Relaxed point defects in NaLi3Mg2Ge2Se8 (P1)

Each is one defect in a periodic cell, named by the atoms that it adds and removes. Nearby atoms may have rearranged, and its site needn't be the most stable one. Unless it was free, the lattice is the bulk crystal's, which may come from another functional.

Ge in place of one Na atom (Ge7Li9Mg6Na2Se24, charge +3), loosely relaxed in r2SCAN:
48
Lattice="-0.0198 7.4728 6.7323 -8.0862 0.0398 6.7334 8.1405 -7.398 6.7293" pbc="T T T"
Li 2.229 -1.225 3.335
Mg -0.083 2.904 3.342
Se 4.512 -4.806 5.722
Se 2.053 -1.299 5.899
Se -4.011 2.373 5.853
Se -0.109 3.16 5.929
Se -1.746 -1.004 6.022
Mg 4.184 -2.518 6.737
Ge -6.077 1.478 6.742
Ge 0.1 -2.326 6.767
Ge -0.1 5.325 6.826
Na 1.83 1.294 6.926
Li -1.837 1.386 6.899
Li 6.167 -6.161 6.95
Se 0.129 -2.248 9.129
Se -5.886 1.541 9.177
Se 0.055 5.356 9.153
Se 2.209 -6.04 9.309
Se -3.928 -2.594 9.252
Se -3.906 4.954 9.273
Se 4.217 -2.63 9.372
Se -2.006 1.464 9.408
Se 6.056 -6.044 9.482
Se 2.192 1.456 9.705
Mg 0.05 -4.689 9.883
Ge 4.087 -4.867 10.009
Li 2.201 -1.164 9.993
Li -1.947 -1.173 10.067
Li 6.164 -1.055 10.05
Ge 4.208 2.641 10.121
Ge -3.837 2.766 10.057
Mg 0.091 2.95 10.135
Li -1.982 6.342 10.231
Se -4.173 2.688 12.359
Se 2.078 -1.422 12.54
Se 0.089 -4.732 12.738
Se -1.734 -1.208 12.658
Se 6.193 -0.966 12.653
Se -0.177 2.979 12.688
Se -6.115 6.606 12.74
Na 2.095 1.37 13.062
Mg 4.216 -2.474 13.445
Li -2.091 1.426 13.36
Mg -3.754 4.992 13.44
Ge 0.16 -2.293 13.505
Se 0.17 -2.134 15.845
Se -2.087 1.434 15.944
Li 2.246 -1.011 16.78

Ge in place of one Na atom (Ge7Li9Mg6Na2Se24, charge +1), relaxed in r2SCAN:
48
Lattice="-0.0198 7.4728 6.7323 -8.0862 0.0398 6.7334 8.1405 -7.398 6.7293" pbc="T T T"
Mg 0.013 2.855 3.226
Li 2.222 -1.17 3.259
Se 4.337 -4.769 5.793
Se -3.992 2.52 5.84
Se -0.254 2.924 5.803
Se 2.018 -1.276 5.858
Se -1.83 -1.1 5.971
Ge -6.185 1.333 6.547
Mg 4.186 -2.425 6.744
Ge 0.075 -2.3 6.737
Ge 0.041 5.084 6.684
Li 6.24 -6.026 6.791
Li -1.966 1.32 6.809
Na 1.803 1.336 6.817
Se 0.123 5.23 9.045
Se 0.134 -2.174 9.107
Se -5.851 1.519 9.194
Se -3.871 -2.577 9.282
Se -1.977 1.446 9.326
Se -3.864 4.883 9.286
Se 6.036 -6.021 9.374
Se 4.177 -2.604 9.372
Se 2.173 -6.027 9.587
Se 2.225 1.469 9.589
Ge -3.866 2.663 10.05
Ge 4.13 -4.831 10.131
Mg 0.049 -4.549 10.079
Li -1.936 -1.077 10.116
Li 2.203 -1.114 10.094
Li 6.136 -1.058 10.132
Mg 0.097 2.89 10.115
Li -1.908 6.327 10.124
Ge 4.181 2.675 10.179
Se -4.023 2.476 12.384
Se 2.074 -1.192 12.645
Se -5.992 5.972 12.554
Se 0.032 -4.365 12.724
Se -1.828 -0.951 12.711
Se 6.33 -1.002 12.696
Se -0.141 2.983 12.683
Mg 4.223 -2.409 13.441
Mg -3.831 4.815 13.427
Ge 0.08 -2.118 13.497
Li -1.999 1.49 13.527
Na 2.041 1.463 13.46
Se 0.113 -2.085 15.856
Se -2.04 1.496 16.097
Li 2.255 -1.144 16.752

Ge in place of one Na atom (Ge7Li9Mg6Na2Se24, charge +2, atomic moments summing to 0.7 μB), relaxed in r2SCAN:
48
Lattice="-0.0198 7.4728 6.7323 -8.0862 0.0398 6.7334 8.1405 -7.398 6.7293" pbc="T T T"
Li 2.219 -1.19 3.326
Mg -0.021 2.858 3.302
Se 4.402 -4.796 5.761
Se -3.952 2.457 5.815
Se 2.028 -1.295 5.888
Se -0.151 3.028 5.889
Se -1.794 -1.027 6.007
Mg 4.184 -2.479 6.735
Ge -6.082 1.426 6.677
Ge 0.069 -2.308 6.757
Ge -0.034 5.205 6.755
Li 6.192 -6.11 6.862
Na 1.859 1.304 6.884
Li -1.883 1.373 6.876
Se 0.123 -2.215 9.122
Se 0.085 5.305 9.098
Se -5.859 1.523 9.25
Se -3.908 -2.576 9.281
Se -3.888 4.925 9.289
Se 2.208 -6.022 9.396
Se 6.061 -6.034 9.41
Se 4.208 -2.613 9.36
Se -1.999 1.462 9.392
Se 2.198 1.462 9.665
Mg 0.065 -4.632 9.967
Li 2.205 -1.155 10.029
Ge 4.122 -4.849 10.051
Li -1.944 -1.126 10.094
Li 6.158 -1.061 10.079
Ge -3.855 2.729 10.083
Mg 0.087 2.931 10.122
Ge 4.19 2.66 10.152
Li -1.951 6.348 10.187
Se -4.081 2.637 12.407
Se 2.069 -1.343 12.58
Se -6.084 6.308 12.632
Se 0.037 -4.579 12.699
Se -1.768 -1.1 12.684
Se 6.251 -0.999 12.666
Se -0.183 2.995 12.678
Na 2.031 1.395 13.188
Mg 4.217 -2.453 13.449
Li -2.049 1.446 13.443
Mg -3.838 4.978 13.441
Ge 0.123 -2.257 13.49
Se 0.145 -2.14 15.839
Se -2.066 1.468 16.018
Li 2.242 -1.062 16.736

Ge in place of one Li atom (Ge7Li8Mg6Na3Se24, charge +3), loosely relaxed in r2SCAN:
48
Lattice="-0.0198 7.4728 6.7323 -8.0862 0.0398 6.7334 8.1405 -7.398 6.7293" pbc="T T T"
Li 2.259 -1.138 3.38
Mg 0.057 2.775 3.372
Se 4.284 -4.906 5.735
Se -3.951 2.52 5.791
Se 2.108 -1.34 5.909
Se -0.187 2.918 5.902
Se -1.715 -0.945 6.05
Mg 4.255 -2.574 6.65
Na -6.149 1.211 6.75
Ge -0.098 5.085 6.654
Li 6.218 -5.987 6.786
Ge 0.134 -2.284 6.767
Na 1.832 1.245 6.824
Li -2 1.444 6.873
Se 0.152 5.365 8.969
Se 0.186 -2.258 9.133
Se 6.174 -6.083 9.336
Se 4.221 -2.784 9.272
Se -3.879 -2.545 9.324
Se -2.073 1.685 9.376
Se -4.01 5.011 9.35
Se -5.903 1.486 9.506
Se 2.152 1.471 9.586
Li 2.267 -1.152 10.003
Mg -0.114 -4.593 10.106
Li -1.872 -1.02 10.062
Li 6.008 -1.004 10.122
Ge 4.128 2.652 10.127
Mg 0.119 3.012 10.07
Ge 4.34 -4.926 10.201
Li -1.845 6.398 10.229
Ge -4.014 2.636 10.27
Se -6.05 6.073 12.449
Se 2.096 -1.186 12.604
Se -4.053 2.634 12.582
Se -0.264 3.075 12.609
Se 0.014 -4.45 12.691
Se -1.773 -1.019 12.721
Se 6.262 -0.973 12.653
Na 1.875 1.49 13.247
Mg 4.199 -2.452 13.31
Ge 0.144 -2.217 13.302
Li -2.002 1.476 13.467
Mg -3.616 4.936 13.508
Se 0.142 -2.06 15.877
Se -2.106 1.46 16.007
Se 2.253 1.217 16.19
Ge 2.179 -1.142 16.785

Ge in place of one Li atom (Ge7Li8Mg6Na3Se24, charge +1), relaxed in r2SCAN:
48
Lattice="-0.0198 7.4728 6.7323 -8.0862 0.0398 6.7334 8.1405 -7.398 6.7293" pbc="T T T"
Li 2.209 -1.251 3.29
Mg 0.063 2.636 3.348
Se -3.934 2.582 5.734
Se 4.282 -4.736 5.775
Se 2.04 -1.3 5.829
Se -1.823 -1.012 5.903
Se -0.153 2.846 5.902
Na -6.147 1.227 6.602
Ge 0.063 -2.234 6.706
Ge -0.009 5.034 6.661
Li 6.191 -5.967 6.762
Mg 4.206 -2.407 6.764
Li -2.021 1.381 6.814
Na 1.873 1.243 6.903
Se 0.105 5.201 9.012
Se 0.129 -1.999 9.074
Se -3.884 -2.568 9.212
Se 6.005 -5.977 9.298
Se -3.863 4.636 9.337
Se 2.146 -5.629 9.383
Se 4.285 -2.43 9.354
Se -5.89 1.312 9.417
Se -1.99 1.313 9.372
Se 2.219 1.45 9.658
Ge 4.188 -4.666 10.12
Mg 0.015 -4.345 10.088
Mg 0.049 2.85 10.086
Li -1.946 6.36 10.051
Li -1.972 -1.136 10.173
Li 2.253 -1.115 10.182
Li 6.187 -0.948 10.185
Ge -3.927 2.401 10.173
Ge 4.17 2.703 10.164
Se -6.073 6.031 12.449
Se -3.985 2.46 12.517
Se -0.252 3.063 12.643
Se -0.026 -4.402 12.679
Se 6.298 -1.019 12.734
Se 2.099 -1.201 12.807
Se -1.748 -0.97 12.779
Na 1.936 1.53 13.278
Mg -3.792 4.864 13.334
Mg 4.249 -2.501 13.442
Ge 0.109 -2.239 13.5
Li -1.958 1.472 13.603
Se 0.111 -2.25 15.932
Se -1.997 1.561 16.137
Ge 2.314 -1.088 16.585

Ge in place of one Li atom (Ge7Li8Mg6Na3Se24, charge +2, atomic moments summing to 0.7 μB), relaxed in r2SCAN:
48
Lattice="-0.0198 7.4728 6.7323 -8.0862 0.0398 6.7334 8.1405 -7.398 6.7293" pbc="T T T"
Li 2.232 -1.198 3.305
Mg 0.074 2.678 3.372
Se -3.936 2.56 5.744
Se 4.293 -4.774 5.781
Se 2.055 -1.292 5.841
Se -0.163 2.863 5.914
Se -1.787 -0.979 5.97
Na -6.143 1.225 6.643
Li 6.211 -5.975 6.749
Mg 4.22 -2.435 6.705
Ge 0.093 -2.239 6.73
Ge -0.054 5.043 6.673
Li -2.023 1.407 6.837
Na 1.863 1.249 6.92
Se 0.115 5.265 9.009
Se 0.17 -2.13 9.098
Se 6.096 -6.021 9.297
Se -3.871 -2.554 9.262
Se 4.226 -2.587 9.31
Se -3.92 4.816 9.341
Se 2.236 -5.937 9.395
Se -5.883 1.398 9.434
Se -2.027 1.485 9.373
Se 2.204 1.468 9.672
Ge 4.27 -4.79 10.139
Mg 0.014 -4.496 10.056
Li -1.919 -1.072 10.113
Li 2.252 -1.12 10.144
Mg 0.076 2.92 10.1
Li -1.901 6.396 10.132
Li 6.087 -0.979 10.158
Ge -3.966 2.516 10.214
Ge 4.173 2.695 10.173
Se -4.022 2.528 12.541
Se -6.067 6.029 12.477
Se -0.009 -4.424 12.647
Se -0.268 3.077 12.647
Se 2.087 -1.202 12.736
Se -1.758 -0.97 12.736
Se 6.285 -1.01 12.696
Na 1.912 1.513 13.208
Mg 4.224 -2.477 13.382
Ge 0.106 -2.237 13.405
Mg -3.707 4.884 13.416
Li -1.981 1.472 13.568
Se 0.071 -2.198 15.892
Se -2.04 1.509 16.097
Ge 2.204 -1.139 16.701

Ge in place of one Mg atom (Ge7Li9Mg5Na3Se24, charge +2), loosely relaxed in r2SCAN:
48
Lattice="-0.0198 7.4728 6.7323 -8.0862 0.0398 6.7334 8.1405 -7.398 6.7293" pbc="T T T"
Li 2.196 -1.122 3.285
Mg -0.005 2.899 3.309
Se 4.219 -4.763 5.652
Se 1.871 -1.353 5.836
Se -3.887 2.653 5.781
Se -0.09 2.926 5.918
Se -2.011 -1.186 6.035
Na 2 1.292 6.616
Mg 4.145 -2.451 6.713
Li 6.158 -5.952 6.808
Ge 0.027 -2.461 6.791
Na -6.076 1.365 6.818
Li -1.999 1.472 6.838
Ge 0.04 5.057 6.799
Se -3.909 -2.609 9.146
Se 0.062 -2.245 9.12
Se 0.122 5.23 9.139
Se -3.911 4.955 9.218
Se 4.181 -2.599 9.297
Se 6.083 -5.996 9.377
Se 2.201 1.393 9.416
Se -2.054 1.502 9.404
Se 2.229 -6.018 9.598
Se -5.869 1.518 9.658
Li 2.187 -1.188 10.024
Li 6.144 -1.133 10.084
Li -1.933 -1.029 10.102
Ge 4.157 2.51 10.068
Ge -3.923 2.782 10.055
Mg 0.122 2.839 10.093
Li -1.986 6.374 10.06
Ge 4.182 -4.801 10.168
Mg 0.097 -4.615 10.156
Se -3.847 2.788 12.531
Se 2.01 -1.22 12.558
Se -0.053 -4.456 12.718
Se -1.852 -1.029 12.668
Se 6.464 -0.96 12.678
Se -0.1 2.87 12.667
Se -5.903 6.108 12.687
Mg 4.237 -2.357 13.315
Ge 0.07 -2.243 13.446
Na 2.07 1.366 13.538
Ge -3.935 4.947 13.468
Li -1.906 1.382 13.551
Se 0.134 -2.09 15.812
Se -2.009 1.432 16.068
Li 2.259 -1.084 16.726

Mg in place of one Na atom (Ge12Li18Mg13Na5Se48, charge +1), relaxed in r2SCAN:
96
Lattice="-8.0778 -7.4713 -6.7306 -8.1175 7.4744 6.734 -0.0741 14.831 -6.7304" pbc="T T T"
Se -8.085 5.154 -11.061
Se -5.946 8.794 -10.863
Se -10.243 8.769 -10.826
Li -5.977 6.195 -10.15
Mg -8.084 2.746 -10.114
Li -10.16 6.24 -10.055
Mg -8.14 10.151 -10.115
Se -3.97 9.919 -7.771
Se -12.064 10.046 -7.677
Se -6.135 6.072 -7.603
Se -6.155 13.483 -7.58
Se -8.091 -4.703 -7.488
Se -8.208 2.86 -7.536
Se -9.985 6.312 -7.472
Se -8.231 10.268 -7.547
Se -14.278 13.731 -7.478
Se -9.973 13.745 -7.512
Se -1.951 13.759 -7.487
Mg -3.951 4.901 -6.767
Mg -4.009 12.271 -6.765
Ge -8.011 -2.435 -6.706
Na -6.122 1.224 -6.746
Li -10.029 1.304 -6.686
Mg -12.043 4.861 -6.735
Ge -8.094 5.059 -6.743
Na -6.161 8.668 -6.656
Li -10.118 8.8 -6.684
Mg -12.069 12.397 -6.733
Ge -8.113 12.468 -6.74
Se -7.996 -2.305 -4.351
Se -8.047 5.162 -4.375
Se -8.08 12.586 -4.374
Se -3.967 4.796 -4.167
Se -4.002 12.207 -4.17
Se -10.177 1.355 -4.101
Se -12.072 4.759 -4.115
Se -10.212 8.811 -4.123
Se -2.104 8.814 -4.138
Se -12.109 12.241 -4.149
Se -10.208 16.236 -4.127
Se -5.919 1.371 -3.923
Se -14.055 8.813 -3.917
Se -5.951 8.797 -3.88
Se -5.988 16.24 -3.904
Li -10.075 -1.18 -3.36
Li -5.92 -1.209 -3.394
Mg -8.06 2.792 -3.392
Li -14.067 6.221 -3.413
Li -5.961 6.208 -3.407
Li -10.099 6.282 -3.363
Li -2.004 6.277 -3.378
Mg -8.107 10.213 -3.378
Li -5.991 13.635 -3.394
Ge -12.089 17.464 -3.378
Mg -8.115 17.674 -3.393
Ge -12.08 2.535 -3.337
Ge -3.966 2.586 -3.323
Ge -12.096 10.017 -3.313
Ge -3.991 10.004 -3.302
Li -10.133 13.691 -3.335
Ge -4.045 17.466 -3.294
Se -3.848 2.575 -0.974
Se -12.028 10.02 -0.967
Se -3.896 9.985 -0.954
Se -12.023 2.49 -0.928
Se -14.187 6.032 -0.85
Se -6.109 6.076 -0.854
Se -8.225 2.896 -0.808
Se -9.949 6.338 -0.771
Se -1.808 6.252 -0.773
Se -8.244 10.325 -0.798
Se -6.139 13.509 -0.83
Se -8.196 17.883 -0.805
Se -9.967 13.803 -0.744
Na -6.088 1.301 0
Mg -14.149 1.411 -0.013
Mg -11.997 4.908 -0.025
Mg -3.948 4.91 -0.007
Ge -8.072 5.089 -0.001
Na -6.145 8.713 -0.029
Li -10.089 8.817 0.044
Ge -8.111 12.514 0.01
Na -6.178 16.151 0.002
Li -10.07 16.304 0.022
Ge -8.18 20.058 0.048
Li -10.005 1.345 0.062
Li -1.968 1.352 0.088
Se -8.037 5.214 2.369
Se -8.066 12.608 2.384
Se -12.04 4.846 2.555
Se -3.977 4.844 2.587
Se -10.202 8.84 2.606
Se -5.955 8.817 2.798
Mg -8.107 10.225 3.329
Li -10.089 6.329 3.379
Li -5.957 6.259 3.373

Li in place of one Mg atom (Ge12Li19Mg11Na6Se48, charge -1), relaxed in r2SCAN:
96
Lattice="-8.0778 -7.4713 -6.7306 -8.1175 7.4744 6.734 -0.0741 14.831 -6.7304" pbc="T T T"
Se -8.061 5.113 -11.077
Se -10.253 8.727 -10.844
Se -5.927 8.734 -10.603
Mg -8.082 2.734 -10.112
Li -10.129 6.247 -10.076
Li -5.961 6.183 -10.126
Li -8.111 10.164 -10.14
Se -12.063 9.951 -7.693
Se -3.911 9.961 -7.68
Se -6.136 6.051 -7.563
Se -8.275 10.307 -7.572
Se -14.261 13.5 -7.559
Se -6.165 13.486 -7.561
Se -8.182 -4.566 -7.53
Se -8.22 2.847 -7.527
Se -9.968 6.305 -7.473
Se -1.894 13.742 -7.48
Se -10.001 13.75 -7.471
Mg -12.047 4.871 -6.75
Mg -3.957 4.878 -6.751
Na -6.195 8.728 -6.794
Mg -12.066 12.307 -6.77
Mg -3.995 12.316 -6.761
Ge -8.058 -2.372 -6.682
Na -6.129 1.225 -6.728
Li -10.061 1.324 -6.668
Ge -8.096 5.043 -6.718
Li -10.081 8.808 -6.693
Ge -8.133 12.442 -6.731
Se -8.017 -2.292 -4.36
Se -8.085 12.591 -4.351
Se -8.056 5.132 -4.346
Se -12.064 4.777 -4.155
Se -3.973 4.784 -4.157
Se -12.102 12.213 -4.157
Se -10.183 1.351 -4.103
Se -10.209 8.794 -4.116
Se -2.107 8.795 -4.111
Se -3.999 12.218 -4.149
Se -10.193 16.235 -4.096
Se -5.909 1.35 -3.915
Se -14.05 8.795 -3.913
Se -5.951 8.795 -3.945
Se -6.023 16.231 -3.9
Li -5.944 -1.274 -3.398
Mg -8.068 2.746 -3.378
Li -14.059 6.201 -3.4
Li -5.967 6.209 -3.401
Mg -8.101 10.22 -3.415
Li -6.002 13.648 -3.403
Li -10.14 13.71 -3.353
Mg -8.129 17.653 -3.37
Li -10.058 -1.22 -3.342
Ge -12.065 2.563 -3.299
Ge -3.964 2.567 -3.307
Li -10.111 6.266 -3.342
Li -2.011 6.262 -3.349
Ge -12.092 10.004 -3.312
Ge -4.004 10.003 -3.319
Ge -12.127 17.396 -3.306
Ge -4.017 17.393 -3.326
Se -12.001 2.559 -0.951
Se -3.889 2.562 -0.961
Se -12.024 10 -0.961
Se -3.928 9.991 -0.967
Se -14.207 6.08 -0.862
Se -8.21 2.888 -0.798
Se -6.111 6.076 -0.845
Se -1.861 6.343 -0.774
Se -8.239 10.318 -0.821
Se -6.15 13.514 -0.841
Se -9.986 13.776 -0.751
Se -8.268 17.768 -0.787
Se -9.958 6.338 -0.749
Na -6.117 1.274 0.025
Mg -12.056 4.914 0.006
Mg -3.917 4.915 0.003
Ge -8.079 5.083 0.006
Na -6.155 8.711 0.002
Ge -8.116 12.506 -0.001
Na -6.192 16.149 0.005
Ge -8.142 19.96 0.015
Na -14.233 1.299 0.09
Li -10.05 1.373 0.078
Li -1.938 1.387 0.086
Li -10.076 8.811 0.059
Li -10.103 16.249 0.065
Se -8.037 5.204 2.371
Se -8.072 12.614 2.365
Se -12.042 4.799 2.586
Se -3.973 4.8 2.582
Se -10.187 8.84 2.619
Se -5.942 8.832 2.81
Li -5.941 6.238 3.344
Li -10.106 6.3 3.391
Mg -8.085 10.246 3.381

Na in place of one Mg atom (Ge12Li18Mg11Na7Se48, charge -1), relaxed in r2SCAN:
96
Lattice="-8.0778 -7.4713 -6.7306 -8.1175 7.4744 6.734 -0.0741 14.831 -6.7304" pbc="T T T"
Se -8.088 5.131 -11.067
Se -10.458 8.588 -10.918
Se -5.811 8.618 -10.678
Na -8.166 10.178 -10.248
Mg -8.11 2.744 -10.107
Li -5.959 6.123 -10.113
Li -10.182 6.201 -10.049
Se -12.063 9.949 -7.71
Se -3.912 9.97 -7.701
Se -6.163 6.038 -7.558
Se -14.275 13.484 -7.562
Se -8.225 -4.515 -7.454
Se -8.24 2.838 -7.522
Se -9.994 6.298 -7.463
Se -6.191 13.481 -7.534
Se -1.916 13.742 -7.491
Se -8.278 10.279 -7.411
Se -10.012 13.736 -7.449
Mg -3.987 4.866 -6.75
Na -6.149 8.704 -6.766
Mg -12.087 12.297 -6.756
Mg -4.008 12.315 -6.751
Ge -8.077 -2.272 -6.728
Na -6.164 1.2 -6.703
Li -10.087 1.326 -6.665
Mg -12.071 4.867 -6.745
Ge -8.123 5.032 -6.712
Li -10.121 8.789 -6.654
Ge -8.149 12.445 -6.663
Se -8.025 -1.987 -4.426
Se -8.08 5.125 -4.344
Se -8.104 12.617 -4.292
Se -12.087 4.782 -4.153
Se -4.007 4.788 -4.161
Se -10.219 1.344 -4.1
Se -10.242 8.771 -4.09
Se -2.129 8.805 -4.114
Se -12.103 12.188 -4.148
Se -4.038 12.198 -4.145
Se -10.142 16.24 -4.094
Se -5.945 1.343 -3.907
Se -14.088 8.805 -3.924
Se -5.976 8.777 -3.929
Se -6.13 16.242 -3.868
Li -14.087 6.211 -3.461
Li -5.901 -1.256 -3.367
Mg -8.105 2.743 -3.371
Li -5.996 6.202 -3.389
Li -2.044 6.269 -3.398
Mg -8.128 10.21 -3.43
Li -6.014 13.664 -3.377
Li -10.117 -1.193 -3.312
Ge -12.091 2.571 -3.297
Ge -4.009 2.58 -3.301
Li -10.133 6.256 -3.33
Ge -12.122 9.984 -3.297
Ge -4.032 9.989 -3.312
Li -10.168 13.722 -3.334
Ge -12.088 17.367 -3.327
Ge -4.107 17.362 -3.337
Mg -8.165 17.714 -3.334
Se -12.011 2.57 -0.952
Se -3.944 2.579 -0.958
Se -3.952 9.989 -0.96
Se -14.207 6.088 -0.937
Se -12.064 9.984 -0.944
Se -8.227 2.897 -0.792
Se -6.134 6.093 -0.836
Se -1.901 6.378 -0.839
Se -8.269 10.31 -0.831
Se -6.176 13.508 -0.817
Se -8.29 17.773 -0.759
Se -9.976 6.35 -0.744
Se -10.016 13.764 -0.736
Na -14.249 1.3 0.022
Mg -12.071 4.922 -0.008
Mg -3.934 4.932 -0.016
Ge -8.099 5.092 0.01
Na -6.18 8.725 0.027
Ge -8.144 12.49 0.004
Na -6.2 16.155 -0.002
Ge -8.165 19.967 0.028
Na -6.154 1.271 0.061
Li -10.064 1.369 0.082
Li -2.006 1.388 0.056
Li -10.102 8.817 0.079
Li -10.126 16.243 0.066
Se -8.049 5.242 2.377
Se -8.104 12.596 2.372
Se -12.053 4.778 2.577
Se -3.97 4.773 2.572
Se -10.218 8.86 2.643
Se -5.981 8.844 2.843
Li -5.931 6.235 3.337
Li -10.134 6.31 3.383
Mg -8.124 10.25 3.435
